Relaxed surfaces of KPtVS4 (P42/mnm)

Miller indices refer to the conventional cell with roughly a = 8.1 Å, c = 10.8 Å. A slab's termination, or an adsorbate's site, needn't be the most stable one. Unless it was free, the lattice is the bulk crystal's, which may come from another functional.

A (001) slab (8 K, 8 Pt, 32 S and 8 V atoms), relaxed in r2SCAN+rVV10:
56
Lattice="8.0405 0 0 0 16.081 0 0 0 26.5637" pbc="T T F"
K 2.109 2.168 8.336
K 2.111 10.216 8.341
S 5.214 2.884 8.794
S 3.073 5.178 8.753
S 5.218 10.931 8.797
S 3.078 13.225 8.757
S 7.942 5.633 10.292
S 7.945 13.673 10.296
V 6.004 1.903 10.539
Pt 4.054 3.979 10.511
V 2.014 5.96 10.451
S 5.703 7.829 10.461
Pt 8.028 7.948 10.543
V 6.006 9.946 10.541
Pt 4.057 12.023 10.514
V 2.016 14.003 10.455
S 5.703 15.867 10.462
Pt 8.028 15.989 10.545
S 2.309 0.05 10.607
S 2.309 8.088 10.601
S 0.087 2.231 10.697
S 0.089 10.271 10.702
S 2.83 5.008 12.21
S 2.833 13.05 12.213
S 5.037 2.776 12.256
S 5.038 10.817 12.258
K 7.93 4.151 13.24
K 7.929 12.193 13.244
K 3.909 7.908 13.32
K 3.909 15.95 13.324
S 1.017 1.244 14.308
S 1.018 9.285 14.306
S 6.853 7.051 14.35
S 6.851 15.093 14.354
S 4.107 1.789 15.867
S 4.109 9.83 15.862
V 1.984 2.117 16.025
S 6.329 3.97 15.956
Pt 4.008 4.112 16.019
Pt 0.037 8.079 16.05
V 1.985 10.155 16.023
S 6.33 12.013 15.962
Pt 4.007 12.153 16.021
Pt 0.034 0.042 16.053
S 1.683 4.234 16.101
V 6.037 6.098 16.108
S 1.682 12.272 16.103
V 6.034 14.141 16.113
S 3.925 6.428 16.267
S 3.922 14.468 16.272
S 1.194 1.136 17.77
S 7.098 6.876 17.806
S 1.198 9.17 17.767
S 7.094 14.923 17.811
K 6.13 1.853 18.228
K 6.132 9.885 18.223

A (001) slab (4 K, 4 Pt, 16 S and 4 V atoms), relaxed in r2SCAN+rVV10 with the first 14 atoms held:
28
Lattice="8.0405 0 0 0 8.0405 0 0 0 25.546" pbc="T T F"
Pt 0 0 10.531
S 5.718 0.12 10.531
V 2.009 2.009 10.531
S 7.92 2.323 10.531
Pt 4.02 4.02 10.531
S 0.12 5.718 10.531
V 6.032 6.032 10.531
S 2.323 7.92 10.531
S 2.913 2.913 12.264
S 5.128 5.128 12.264
K 4.02 0 13.282
K 0 4.02 13.282
S 6.933 1.107 14.3
S 1.107 6.933 14.3
K 4.02 0 8.062
K 0 4.02 8.062
S 2.9 2.9 8.736
S 5.14 5.14 8.736
Pt 0 0 16.021
V 6.026 2.014 16.047
Pt 4.02 4.02 16.003
V 2.014 6.026 16.047
S 3.902 1.698 16.06
S 1.698 3.902 16.06
S 6.342 4.138 16.06
S 4.138 6.342 16.06
S 6.938 1.103 17.741
S 1.103 6.938 17.741
